Relaxed structures from a DFT study of As substituting for Si at the Σ13 (510)[001] symmetric tilt grain boundary in diamond-cubic Si

They can include metastable forms and reference structures, such as a clean host or a free molecule. Learned potentials proposed many of the starting structures, and made any amorphous part.

A periodic cell (AsSi215), relaxed in r2SCAN:
216
Lattice="16.3327 0 0 0 16.3327 0 0 0 16.3327" pbc="T T T"
Si 2.723 -0.001 0.001
Si 8.164 -0.001 0.001
Si 13.604 -0.001 0.001
Si 5.445 2.722 0.001
Si 10.885 2.716 0
Si 2.724 5.449 0
Si 8.164 5.443 0.001
Si 0.004 8.166 0.001
Si 5.444 8.166 0.001
Si 10.886 8.166 0.001
Si 2.722 10.888 0.001
Si 8.165 10.888 0.001
Si 13.61 10.889 0.001
Si -0.001 13.61 0.001
Si 5.444 13.61 0.002
Si 10.886 13.61 0.001
Si 4.087 1.358 1.359
Si 9.524 1.361 1.363
Si 14.986 1.353 1.355
Si 1.37 4.066 1.353
Si 6.804 4.083 1.361
Si 12.238 4.099 1.353
Si 4.085 6.804 1.363
Si 9.522 6.808 1.359
Si 14.955 6.812 1.355
Si 1.36 9.528 1.363
Si 6.804 9.527 1.362
Si 12.245 9.53 1.36
Si 4.083 12.249 1.363
Si 9.526 12.249 1.363
Si 14.971 12.249 1.362
Si 1.363 14.968 1.36
Si 6.804 14.971 1.363
Si 12.248 14.97 1.363
Si 5.445 -0.001 2.724
Si 10.886 -0.001 2.719
Si 2.732 2.722 2.723
Si 8.162 2.721 2.723
Si 13.569 2.685 2.683
Si 5.446 5.444 2.723
Si 10.877 5.444 2.723
Si 0.04 5.48 2.684
Si 2.722 8.166 2.719
Si 8.163 8.166 2.724
Si 13.609 8.175 2.724
Si 0 10.89 2.723
Si 5.443 10.887 2.724
Si 10.886 10.888 2.724
Si 2.722 13.61 2.724
Si 8.166 13.611 2.724
Si 13.608 13.608 2.723
Si 0 16.323 2.724
Si 1.369 1.353 4.069
Si 6.804 1.36 4.085
Si 12.24 1.353 4.101
Si 4.089 4.083 4.085
Si 9.52 4.083 4.085
As 14.971 4.083 4.086
Si 1.369 6.812 4.101
Si 6.804 6.805 4.085
Si 12.24 6.812 4.07
Si 4.082 9.526 4.087
Si 9.526 9.526 4.084
Si 14.971 9.533 4.085
Si 1.361 12.249 4.085
Si 6.804 12.249 4.085
Si 12.247 12.249 4.085
Si 4.083 14.972 4.083
Si 9.526 14.972 4.087
Si 14.971 14.965 4.085
Si 8.163 0 5.447
Si 5.447 2.721 5.448
Si 10.877 2.722 5.447
Si 2.732 5.444 5.447
Si 8.162 5.444 5.447
Si -0.001 8.175 5.447
Si 5.445 8.166 5.447
Si 2.722 10.889 5.446
Si 8.166 10.887 5.447
Si 13.608 10.89 5.447
Si 0 13.608 5.447
Si 5.443 13.611 5.447
Si 10.886 13.61 5.446
Si 13.609 16.323 5.447
Si 2.722 -0.001 5.452
Si 0.04 2.685 5.487
Si 13.569 5.481 5.487
Si 10.886 8.166 5.452
Si 4.085 1.361 6.808
Si 9.522 1.358 6.811
Si 14.955 1.353 6.816
Si 1.37 4.099 6.818
Si 6.804 4.083 6.809
Si 12.238 4.067 6.818
Si 4.087 6.808 6.811
Si 9.523 6.804 6.808
Si 14.986 6.812 6.816
Si 1.363 9.53 6.811
Si 6.804 9.527 6.808
Si 12.249 9.529 6.807
Si 4.083 12.249 6.808
Si 9.526 12.249 6.808
Si 14.971 12.249 6.809
Si 1.36 14.97 6.807
Si 6.804 14.971 6.808
Si 12.245 14.969 6.811
Si 0.004 -0.001 8.17
Si 5.444 -0.001 8.17
Si 10.886 -0.001 8.17
Si 2.724 2.717 8.171
Si 8.164 2.722 8.17
Si 13.609 2.722 8.179
Si 0 5.444 8.179
Si 5.445 5.443 8.17
Si 10.885 5.449 8.171
Si 2.723 8.166 8.17
Si 8.164 8.166 8.17
Si 13.604 8.166 8.17
Si -0.001 10.889 8.169
Si 5.444 10.888 8.169
Si 10.886 10.888 8.17
Si 2.722 13.61 8.169
Si 8.165 13.61 8.169
Si 13.61 13.61 8.169
Si 1.36 1.361 9.532
Si 6.804 1.361 9.53
Si 12.245 1.358 9.534
Si 4.083 4.084 9.531
Si 9.525 4.081 9.531
Si 14.971 4.083 9.537
Si 1.364 6.808 9.534
Si 6.804 6.805 9.531
Si 12.248 6.804 9.532
Si 4.083 9.527 9.531
Si 9.526 9.527 9.53
Si 14.972 9.526 9.53
Si 1.361 12.249 9.53
Si 6.804 12.249 9.53
Si 12.248 12.249 9.53
Si 4.082 14.971 9.53
Si 9.525 14.971 9.531
Si 14.969 14.972 9.53
Si 2.722 -0.001 10.892
Si 8.165 0 10.891
Si 13.609 -0.001 10.892
Si 0 2.721 10.894
Si 5.444 2.721 10.891
Si 10.886 2.722 10.892
Si 2.723 5.443 10.892
Si 8.165 5.444 10.891
Si 13.608 5.444 10.894
Si -0.001 8.166 10.892
Si 5.444 8.166 10.891
Si 10.886 8.166 10.892
Si 2.722 10.888 10.891
Si 8.165 10.888 10.891
Si 13.609 10.887 10.89
Si 0 13.611 10.89
Si 5.444 13.61 10.891
Si 10.887 13.61 10.891
Si 4.083 1.361 12.252
Si 9.525 1.361 12.252
Si 14.971 1.36 12.252
Si 1.362 4.083 12.252
Si 6.804 4.083 12.252
Si 12.247 4.083 12.252
Si 4.083 6.805 12.252
Si 9.525 6.805 12.252
Si 14.971 6.805 12.251
Si 1.361 9.527 12.252
Si 6.804 9.527 12.252
Si 12.248 9.527 12.251
Si 4.083 12.249 12.252
Si 9.526 12.249 12.252
Si 14.971 12.249 12.252
Si 1.361 14.971 12.252
Si 6.804 14.971 12.252
Si 12.248 14.971 12.252
Si -0.001 -0.001 13.611
Si 5.444 0 13.612
Si 10.886 -0.001 13.612
Si 2.723 2.722 13.611
Si 8.165 2.721 13.613
Si 13.608 2.721 13.609
Si 0 5.444 13.609
Si 5.443 5.444 13.613
Si 10.886 5.443 13.611
Si 2.722 8.166 13.612
Si 8.165 8.166 13.612
Si 13.609 8.166 13.611
Si 0 10.887 13.613
Si 5.443 10.888 13.612
Si 10.887 10.888 13.612
Si 2.722 13.61 13.612
Si 8.165 13.61 13.612
Si 13.609 13.611 13.613
Si 1.364 1.358 14.969
Si 6.805 1.361 14.973
Si 12.248 1.361 14.971
Si 4.083 4.081 14.973
Si 9.526 4.084 14.973
Si 14.971 4.083 14.967
Si 1.36 6.804 14.971
Si 6.804 6.805 14.973
Si 12.245 6.808 14.969
Si 4.082 9.527 14.973
Si 9.525 9.528 14.973
Si 14.969 9.525 14.974
Si 1.361 12.249 14.973
Si 6.804 12.249 14.973
Si 12.248 12.249 14.973
Si 4.083 14.971 14.973
Si 9.526 14.971 14.973
Si 14.973 14.972 14.973
Si 0 2.721 16.324
Si 13.608 5.444 16.324

A periodic cell (AsSi231), relaxed in r2SCAN:
232
Lattice="10.8885 0 0 5.4442 13.8801 0 0 0 31.4618" pbc="T T T"
Si 5.044 6.417 0.22
Si 10.488 6.417 0.222
Si 5.803 10.139 0.289
Si 11.249 10.138 0.287
Si 4.027 8.528 0.521
Si 9.472 8.53 0.52
Si 3.289 4.957 0.94
Si 8.731 4.958 0.94
Si 5.908 2.292 1.011
Si 11.353 2.291 1.004
Si 6.969 6.299 1.739
Si 12.418 6.298 1.741
Si 8.005 12.913 1.993
Si 13.447 12.916 1.992
Si 6.308 11.194 2.314
Si 11.753 11.193 2.311
Si 4.544 3.694 2.415
Si 9.989 3.687 2.408
Si 8.4 8.02 2.611
Si 13.848 8.018 2.616
Si 1.581 1.043 2.739
Si 7.024 1.04 2.748
Si 9.877 12.28 3.321
Si 15.317 12.282 3.323
Si 5.809 5.303 3.491
Si 11.236 5.307 3.485
Si 3.062 2.557 3.849
Si 8.493 2.584 3.844
Si 7.235 9.668 3.837
Si 12.682 9.671 3.836
Si 4.375 6.982 4.296
Si 9.817 6.995 4.298
Si 0.276 0.048 4.41
Si 5.703 0.055 4.414
Si 1.806 4.253 4.937
Si 7.206 4.221 4.987
Si 8.611 11.176 4.981
Si 14.054 11.18 4.985
Si 5.795 8.572 5.371
Si 11.24 8.579 5.37
Si 9.788 1.55 5.515
Si 4.389 1.601 5.539
Si 8.519 5.905 5.948
Si 7.154 12.803 5.95
Si 12.597 12.813 5.944
Si 3.092 5.911 5.978
Si 5.793 3.192 6.569
As 11.235 3.191 6.566
Si 4.504 10.13 6.574
Si 9.949 10.134 6.574
Si 7.14 7.495 7.014
Si 12.584 7.501 7.008
Si 3.056 0.483 7.09
Si 8.483 0.489 7.126
Si 4.439 4.843 7.571
Si 9.832 4.885 7.6
Si 5.826 11.765 7.611
Si 11.269 11.774 7.609
Si 8.549 9.052 8.119
Si 13.993 9.054 8.122
Si 1.75 2.073 8.204
Si 7.146 2.1 8.166
Si 5.77 6.45 8.627
Si 11.228 6.452 8.63
Si 9.858 13.33 8.728
Si 15.304 13.319 8.727
Si 8.507 3.739 9.175
Si 3.077 3.767 9.166
Si 7.224 10.686 9.16
Si 12.666 10.691 9.158
Si 5.8 1.04 9.769
Si 11.232 1.039 9.772
Si 4.428 8.008 9.784
Si 9.869 8.006 9.782
Si 7.101 5.346 10.193
Si 12.545 5.342 10.202
Si 8.512 12.246 10.36
Si 13.955 12.245 10.364
Si 4.484 2.716 10.747
Si 5.883 9.64 10.747
Si 11.328 9.639 10.744
Si 9.931 2.724 10.755
Si 2.979 6.888 11.316
Si 8.422 6.885 11.316
Si 7.097 13.839 11.431
Si 12.537 13.837 11.433
Si 5.772 4.371 11.875
Si 11.218 4.372 11.884
Si 4.511 11.152 11.895
Si 9.955 11.151 11.893
Si 3.084 1.639 12.241
Si 8.527 1.637 12.241
Si 7.151 8.541 12.408
Si 12.595 8.542 12.408
Si 4.301 5.901 12.981
Si 9.744 5.903 12.983
Si 5.677 12.802 13.116
Si 11.123 12.8 13.117
Si 1.821 3.25 13.318
Si 7.263 3.251 13.313
Si 9.027 9.629 13.418
Si 14.472 9.628 13.419
Si 5.279 7.907 13.736
Si 10.723 7.909 13.736
Si 4.246 0.641 13.991
Si 9.69 0.643 13.992
Si 8.626 4.649 14.718
Si 3.184 4.651 14.719
Si 6.011 1.983 14.788
Si 11.455 1.983 14.79
Si 6.749 12.292 15.209
Si 12.193 12.291 15.211
Si 8.524 10.683 15.443
Si 13.969 10.682 15.443
Si 2.321 0.524 15.51
Si 7.765 0.524 15.51
Si 5.84 7.46 15.95
Si 5.082 3.743 16.018
Si 10.525 3.744 16.018
Si 11.285 7.46 15.95
Si 6.858 5.348 16.251
Si 12.302 5.349 16.251
Si 7.595 8.921 16.668
Si 13.039 8.921 16.669
Si 4.979 11.592 16.742
Si 10.424 11.592 16.743
Si 3.916 7.582 17.469
Si 9.36 7.582 17.469
Si 2.882 0.97 17.724
Si 8.326 0.97 17.724
Si 4.577 2.691 18.042
Si 10.022 2.691 18.042
Si 6.342 10.19 18.143
Si 11.786 10.189 18.144
Si 2.482 5.863 18.344
Si 7.927 5.863 18.344
Si 9.303 12.844 18.481
Si 14.748 12.844 18.48
Si 1.01 1.604 19.053
Si 6.454 1.604 19.053
Si 5.076 8.58 19.22
Si 10.52 8.58 19.221
Si 3.652 4.215 19.567
Si 9.097 4.215 19.567
Si 7.831 11.311 19.582
Si 13.275 11.311 19.582
Si 6.513 6.901 20.029
Si 11.957 6.9 20.03
Si 10.63 13.828 20.146
Si 16.074 13.828 20.145
Si 2.281 2.702 20.713
Si 7.725 2.702 20.714
Si 9.12 9.661 20.716
Si 14.565 9.661 20.716
Si 5.095 5.309 21.101
Si 10.539 5.309 21.101
Si 6.504 12.284 21.268
Si 11.949 12.284 21.268
Si 3.734 1.069 21.679
Si 9.178 1.069 21.679
Si 7.805 7.983 21.696
Si 13.249 7.983 21.696
Si 6.385 3.75 22.303
Si 11.83 3.75 22.303
Si 5.093 10.691 22.298
Si 10.538 10.691 22.298
Si 3.749 6.389 22.739
Si 9.193 6.389 22.739
Si 7.84 13.386 22.834
Si 13.284 13.386 22.835
Si 5.063 2.111 23.34
Si 10.507 2.111 23.34
Si 6.454 9.04 23.299
Si 11.898 9.04 23.299
Si 2.341 4.829 23.851
Si 7.785 4.829 23.852
Si 9.176 11.781 23.893
Si 14.62 11.781 23.893
Si 5.118 7.435 24.357
Si 10.562 7.435 24.357
Si 1.027 0.552 24.452
Si 6.471 0.552 24.452
Si 3.664 3.191 24.888
Si 9.108 3.191 24.889
Si 7.816 10.13 24.893
Si 13.26 10.13 24.893
Si 6.457 5.872 25.513
Si 11.901 5.872 25.513
Si 5.084 12.838 25.495
Si 10.528 12.838 25.496
Si 3.783 8.538 25.923
Si 9.227 8.538 25.924
Si 2.374 1.632 26.09
Si 7.818 1.632 26.09
Si 5.004 4.238 26.478
Si 10.448 4.238 26.478
Si 6.4 11.161 26.476
Si 11.844 11.16 26.476
Si 7.909 6.994 27.047
Si 13.353 6.993 27.046
Si 3.792 0.041 27.162
Si 9.236 0.04 27.161
Si 6.376 2.726 27.624
Si 11.82 2.726 27.623
Si 5.11 9.511 27.609
Si 10.554 9.511 27.61
Si 7.8 12.241 27.971
Si 13.244 12.24 27.971
Si 3.734 5.337 28.139
Si 9.178 5.337 28.14
Si 6.583 7.978 28.712
Si 12.027 7.977 28.712
Si 5.207 1.077 28.846
Si 10.651 1.077 28.845
Si 9.066 10.632 29.049
Si 14.51 10.632 29.048
Si 1.857 4.25 29.148
Si 7.301 4.25 29.149
Si 5.606 5.971 29.468
Si 11.051 5.971 29.469
Si 6.64 13.239 29.722
Si 12.084 13.239 29.722
Si 13.148 9.23 30.449
Si 7.703 9.23 30.45
Si 4.875 11.9 30.523
Si 10.32 11.899 30.524
Si 4.141 1.592 30.94
Si 9.582 1.593 30.937
Si 2.364 3.195 31.171
Si 7.806 3.195 31.172
Si 8.565 13.361 31.241
Si 14.01 13.362 31.24

A periodic cell (AsSi231), relaxed in r2SCAN:
232
Lattice="10.8885 0 0 5.4442 13.8801 0 0 0 31.4618" pbc="T T T"
Si 5.041 6.416 0.218
Si 10.483 6.42 0.22
Si 5.804 10.133 0.28
Si 11.251 10.135 0.29
Si 4.027 8.529 0.513
Si 9.468 8.532 0.522
Si 3.287 4.957 0.94
Si 8.732 4.958 0.941
Si 5.907 2.293 1.014
Si 11.351 2.292 1.011
Si 6.967 6.297 1.736
Si 12.41 6.294 1.735
Si 8.006 12.918 1.992
Si 13.447 12.918 1.999
Si 6.313 11.193 2.298
Si 11.754 11.192 2.316
Si 4.541 3.693 2.417
Si 9.987 3.691 2.414
Si 8.4 8.008 2.615
Si 13.845 8.009 2.602
Si 1.583 1.045 2.746
Si 7.024 1.045 2.752
Si 9.877 12.279 3.321
Si 15.338 12.289 3.312
Si 5.813 5.301 3.492
Si 11.253 5.299 3.49
Si 12.67 9.645 3.83
Si 7.242 9.68 3.829
Si 3.057 2.571 3.854
Si 8.499 2.574 3.853
Si 4.354 6.973 4.292
Si 9.814 6.977 4.296
Si 0.256 0.067 4.414
Si 5.699 0.056 4.413
Si 14.016 11.201 4.935
Si 1.763 4.216 4.985
Si 7.208 4.218 4.989
Si 8.612 11.18 4.984
Si 5.825 8.528 5.34
Si 11.228 8.569 5.369
Si 4.38 1.597 5.541
Si 9.824 1.606 5.54
Si 7.157 12.819 5.931
Si 3.082 5.889 5.966
Si 8.525 5.897 5.959
Si 12.587 12.822 5.961
Si 5.79 3.187 6.568
Si 11.233 3.194 6.569
As 4.498 10.133 6.572
Si 9.946 10.13 6.574
Si 7.143 7.486 7.024
Si 12.573 7.479 6.995
Si 3.044 0.497 7.109
Si 8.49 0.503 7.102
Si 4.429 4.834 7.57
Si 9.873 4.844 7.569
Si 5.861 11.819 7.633
Si 11.26 11.772 7.61
Si 8.55 9.048 8.12
Si 1.705 2.103 8.162
Si 7.15 2.102 8.165
Si 13.941 9.022 8.163
Si 5.765 6.437 8.626
Si 11.21 6.445 8.63
Si 9.855 13.333 8.725
Si 15.287 13.338 8.729
Si 3.069 3.748 9.163
Si 8.515 3.75 9.161
Si 7.227 10.677 9.167
Si 12.657 10.707 9.165
Si 5.801 1.043 9.766
Si 11.25 1.041 9.766
Si 4.441 8.002 9.789
Si 9.872 8.005 9.786
Si 7.103 5.339 10.194
Si 12.546 5.339 10.192
Si 8.51 12.253 10.361
Si 13.956 12.251 10.371
Si 4.484 2.72 10.745
Si 9.927 2.719 10.743
Si 5.88 9.642 10.755
Si 11.326 9.636 10.75
Si 2.973 6.885 11.313
Si 8.421 6.883 11.315
Si 7.092 13.839 11.435
Si 12.534 13.843 11.434
Si 5.773 4.369 11.877
Si 11.217 4.368 11.875
Si 4.511 11.155 11.901
Si 9.954 11.154 11.893
Si 3.086 1.638 12.24
Si 8.53 1.639 12.24
Si 7.154 8.54 12.41
Si 12.597 8.542 12.411
Si 4.304 5.902 12.978
Si 9.746 5.899 12.98
Si 5.681 12.805 13.121
Si 11.123 12.804 13.118
Si 1.819 3.249 13.314
Si 7.264 3.25 13.315
Si 9.029 9.629 13.419
Si 14.472 9.629 13.423
Si 5.279 7.908 13.737
Si 10.723 7.906 13.736
Si 4.245 0.643 13.993
Si 9.69 0.643 13.993
Si 3.183 4.651 14.716
Si 8.628 4.65 14.719
Si 6.01 1.985 14.79
Si 11.454 1.985 14.791
Si 6.751 12.293 15.213
Si 12.193 12.293 15.211
Si 8.527 10.686 15.443
Si 13.97 10.687 15.445
Si 2.321 0.527 15.511
Si 7.765 0.526 15.511
Si 5.081 3.747 16.017
Si 10.526 3.746 16.018
Si 5.842 7.462 15.951
Si 11.286 7.462 15.951
Si 6.859 5.35 16.251
Si 12.303 5.35 16.25
Si 7.597 8.924 16.669
Si 13.04 8.924 16.669
Si 4.981 11.594 16.744
Si 10.425 11.594 16.744
Si 3.917 7.583 17.47
Si 9.361 7.583 17.469
Si 2.884 0.971 17.725
Si 8.328 0.971 17.725
Si 4.579 2.692 18.042
Si 10.024 2.692 18.042
Si 6.343 10.191 18.144
Si 11.787 10.191 18.145
Si 2.484 5.864 18.344
Si 7.928 5.864 18.344
Si 9.305 12.845 18.481
Si 14.749 12.845 18.481
Si 1.012 1.605 19.053
Si 6.456 1.605 19.053
Si 5.077 8.581 19.221
Si 10.521 8.581 19.221
Si 3.654 4.216 19.567
Si 9.098 4.216 19.567
Si 7.832 11.312 19.583
Si 13.277 11.311 19.583
Si 6.514 6.901 20.03
Si 11.958 6.901 20.029
Si 10.631 13.829 20.146
Si 16.075 13.829 20.146
Si 2.283 2.703 20.714
Si 7.727 2.703 20.714
Si 9.122 9.662 20.716
Si 14.566 9.662 20.716
Si 5.096 5.31 21.101
Si 10.54 5.31 21.101
Si 6.506 12.284 21.269
Si 11.95 12.284 21.268
Si 3.736 1.07 21.679
Si 9.18 1.07 21.68
Si 7.807 7.983 21.696
Si 13.251 7.984 21.696
Si 6.387 3.75 22.303
Si 11.831 3.75 22.304
Si 5.095 10.691 22.298
Si 10.54 10.692 22.298
Si 3.751 6.389 22.739
Si 9.195 6.39 22.74
Si 7.841 13.386 22.835
Si 13.286 13.386 22.835
Si 5.064 2.112 23.341
Si 10.509 2.112 23.341
Si 6.455 9.041 23.299
Si 11.9 9.041 23.299
Si 2.342 4.83 23.852
Si 7.786 4.83 23.851
Si 9.178 11.781 23.893
Si 14.623 11.781 23.893
Si 5.12 7.435 24.357
Si 10.564 7.435 24.357
Si 1.029 0.552 24.453
Si 6.473 0.552 24.453
Si 3.665 3.191 24.889
Si 9.11 3.192 24.889
Si 7.819 10.13 24.893
Si 13.263 10.131 24.893
Si 6.458 5.872 25.513
Si 11.903 5.872 25.513
Si 5.086 12.838 25.497
Si 10.53 12.838 25.496
Si 3.785 8.538 25.923
Si 9.229 8.538 25.923
Si 2.376 1.632 26.093
Si 7.82 1.632 26.091
Si 5.005 4.238 26.479
Si 10.45 4.239 26.479
Si 6.403 11.16 26.475
Si 11.846 11.16 26.475
Si 7.91 6.993 27.046
Si 13.355 6.993 27.046
Si 3.794 0.04 27.163
Si 9.238 0.04 27.162
Si 6.378 2.726 27.625
Si 11.821 2.727 27.626
Si 5.114 9.51 27.607
Si 10.557 9.51 27.607
Si 7.803 12.239 27.972
Si 13.246 12.241 27.971
Si 3.735 5.336 28.14
Si 9.179 5.337 28.14
Si 6.585 7.976 28.711
Si 12.028 7.977 28.71
Si 5.209 1.077 28.849
Si 10.651 1.077 28.848
Si 9.07 10.63 29.047
Si 14.512 10.63 29.044
Si 7.303 4.25 29.151
Si 1.858 4.251 29.151
Si 5.608 5.97 29.467
Si 11.05 5.972 29.469
Si 6.641 13.238 29.722
Si 12.086 13.236 29.725
Si 7.707 9.229 30.446
Si 13.149 9.23 30.446
Si 4.876 11.897 30.521
Si 10.321 11.897 30.526
Si 4.14 1.593 30.941
Si 9.583 1.591 30.942
Si 2.361 3.195 31.174
Si 7.806 3.195 31.175
Si 8.567 13.361 31.239
Si 14.012 13.358 31.243

A periodic cell (AsSi231), relaxed in r2SCAN:
232
Lattice="10.8885 0 0 5.4442 13.8801 0 0 0 31.4618" pbc="T T T"
Si 5.047 6.417 0.22
Si 10.492 6.416 0.22
Si 5.806 10.137 0.286
Si 11.248 10.138 0.281
Si 4.029 8.529 0.517
Si 9.474 8.529 0.516
Si 3.293 4.957 0.943
Si 8.737 4.958 0.943
Si 5.905 2.29 1.014
Si 11.351 2.294 1.013
Si 6.97 6.298 1.74
Si 12.414 6.297 1.74
Si 8.003 12.915 1.99
Si 13.451 12.912 1.99
Si 6.313 11.191 2.31
Si 11.755 11.192 2.304
Si 4.547 3.689 2.417
Si 9.991 3.692 2.418
Si 8.407 8.019 2.61
Si 13.852 8.015 2.609
Si 1.582 1.04 2.748
Si 7.033 1.037 2.751
Si 9.877 12.278 3.313
Si 15.32 12.28 3.317
Si 5.812 5.3 3.493
Si 11.257 5.301 3.496
Si 7.24 9.665 3.836
Si 12.681 9.667 3.826
Si 3.055 2.569 3.852
Si 8.499 2.571 3.854
Si 4.377 6.981 4.297
Si 9.817 6.982 4.298
Si 0.255 0.055 4.411
Si 5.691 0.058 4.409
Si 1.767 4.218 4.989
Si 7.211 4.221 4.987
Si 8.601 11.197 4.974
Si 14.061 11.166 4.976
Si 5.796 8.571 5.367
Si 11.253 8.566 5.363
Si 4.384 1.606 5.539
Si 9.826 1.599 5.534
Si 7.148 12.816 5.945
Si 12.648 12.844 5.9
Si 3.086 5.895 5.961
Si 8.529 5.897 5.965
Si 9.909 10.091 6.547
Si 5.795 3.195 6.569
Si 11.239 3.187 6.569
Si 4.51 10.132 6.572
Si 7.136 7.489 7.005
Si 12.581 7.482 7.008
Si 3.039 0.5 7.089
Si 8.501 0.506 7.116
Si 4.433 4.842 7.568
Si 9.878 4.837 7.567
Si 5.825 11.773 7.609
As 11.268 11.773 7.609
Si 8.539 9.045 8.137
Si 13.998 9.039 8.104
Si 1.711 2.1 8.17
Si 7.155 2.106 8.163
Si 5.768 6.447 8.625
Si 11.214 6.439 8.626
Si 15.307 13.33 8.724
Si 9.808 13.379 8.76
Si 3.071 3.749 9.16
Si 8.515 3.752 9.163
Si 7.217 10.69 9.159
Si 12.699 10.654 9.199
Si 5.816 1.048 9.773
Si 11.248 1.044 9.768
Si 4.429 8.008 9.787
Si 9.872 7.995 9.786
Si 7.099 5.341 10.192
Si 12.547 5.338 10.193
Si 8.503 12.239 10.375
Si 13.961 12.265 10.363
Si 4.48 2.718 10.745
Si 9.929 2.721 10.745
Si 5.878 9.64 10.748
Si 11.305 9.635 10.755
Si 2.975 6.883 11.314
Si 8.416 6.881 11.319
Si 7.092 13.844 11.436
Si 12.539 13.84 11.442
Si 5.777 4.368 11.877
Si 11.22 4.369 11.878
Si 4.508 11.152 11.896
Si 9.954 11.158 11.906
Si 3.085 1.638 12.241
Si 8.531 1.64 12.241
Si 7.149 8.542 12.408
Si 12.597 8.541 12.407
Si 4.301 5.9 12.979
Si 9.746 5.899 12.981
Si 5.674 12.806 13.118
Si 11.123 12.807 13.125
Si 1.819 3.249 13.316
Si 7.263 3.249 13.317
Si 9.025 9.627 13.422
Si 14.471 9.63 13.421
Si 5.278 7.906 13.736
Si 10.722 7.906 13.735
Si 4.242 0.643 13.996
Si 9.686 0.643 13.996
Si 3.182 4.648 14.718
Si 8.627 4.648 14.719
Si 6.008 1.984 14.792
Si 11.452 1.984 14.791
Si 6.746 12.292 15.21
Si 12.194 12.294 15.215
Si 8.524 10.685 15.444
Si 13.969 10.685 15.444
Si 2.319 0.525 15.511
Si 7.764 0.529 15.513
Si 11.286 7.462 15.95
Si 5.08 3.746 16.018
Si 10.525 3.746 16.019
Si 5.841 7.461 15.951
Si 6.858 5.349 16.251
Si 12.303 5.349 16.25
Si 7.594 8.923 16.67
Si 13.039 8.923 16.67
Si 4.979 11.593 16.744
Si 10.423 11.594 16.744
Si 3.916 7.583 17.47
Si 9.361 7.583 17.469
Si 2.882 0.969 17.725
Si 8.327 0.971 17.727
Si 4.577 2.691 18.042
Si 10.023 2.692 18.043
Si 6.341 10.19 18.145
Si 11.786 10.19 18.145
Si 2.483 5.864 18.344
Si 7.928 5.864 18.344
Si 9.303 12.844 18.482
Si 14.748 12.844 18.482
Si 1.01 1.605 19.054
Si 6.454 1.605 19.054
Si 5.076 8.581 19.221
Si 10.521 8.58 19.221
Si 3.652 4.215 19.567
Si 9.097 4.215 19.568
Si 7.831 11.311 19.583
Si 13.275 11.311 19.583
Si 6.513 6.901 20.029
Si 11.957 6.9 20.029
Si 10.63 13.828 20.146
Si 16.074 13.828 20.146
Si 2.281 2.703 20.714
Si 7.725 2.703 20.714
Si 9.12 9.66 20.716
Si 14.565 9.661 20.716
Si 5.095 5.309 21.101
Si 10.54 5.309 21.101
Si 6.504 12.283 21.269
Si 11.949 12.284 21.269
Si 3.734 1.069 21.68
Si 9.178 1.069 21.679
Si 7.805 7.983 21.696
Si 13.25 7.983 21.696
Si 11.83 3.75 22.304
Si 6.385 3.75 22.304
Si 5.094 10.691 22.298
Si 10.538 10.691 22.298
Si 3.749 6.389 22.739
Si 9.194 6.389 22.74
Si 7.84 13.386 22.835
Si 13.284 13.386 22.835
Si 5.063 2.112 23.341
Si 10.507 2.111 23.341
Si 6.454 9.04 23.298
Si 11.898 9.04 23.298
Si 2.341 4.829 23.851
Si 7.785 4.829 23.851
Si 9.177 11.781 23.893
Si 14.621 11.781 23.893
Si 5.118 7.435 24.357
Si 10.562 7.435 24.357
Si 1.028 0.552 24.453
Si 6.472 0.552 24.453
Si 3.664 3.191 24.889
Si 9.108 3.191 24.889
Si 7.816 10.13 24.893
Si 13.261 10.13 24.893
Si 6.457 5.872 25.512
Si 11.901 5.872 25.512
Si 5.084 12.838 25.496
Si 10.528 12.838 25.496
Si 3.783 8.538 25.923
Si 9.228 8.537 25.923
Si 2.374 1.632 26.091
Si 7.819 1.632 26.091
Si 5.005 4.239 26.478
Si 10.448 4.239 26.478
Si 6.4 11.16 26.475
Si 11.844 11.16 26.475
Si 7.909 6.992 27.046
Si 13.353 6.993 27.045
Si 3.792 0.04 27.162
Si 9.237 0.041 27.163
Si 6.377 2.727 27.624
Si 11.821 2.727 27.624
Si 5.111 9.51 27.608
Si 10.555 9.51 27.608
Si 7.799 12.241 27.97
Si 13.244 12.241 27.971
Si 3.734 5.337 28.139
Si 9.178 5.336 28.14
Si 6.583 7.976 28.71
Si 12.027 7.977 28.71
Si 5.207 1.079 28.847
Si 10.651 1.079 28.848
Si 9.065 10.631 29.046
Si 14.511 10.631 29.047
Si 1.858 4.251 29.149
Si 7.301 4.25 29.151
Si 5.606 5.971 29.467
Si 11.051 5.971 29.467
Si 6.64 13.239 29.721
Si 12.084 13.24 29.721
Si 7.704 9.229 30.446
Si 13.149 9.229 30.446
Si 4.875 11.899 30.523
Si 10.318 11.9 30.52
Si 4.138 1.594 30.94
Si 9.584 1.595 30.942
Si 2.362 3.2 31.174
Si 7.806 3.199 31.177
Si 8.566 13.363 31.238
Si 14.011 13.364 31.238
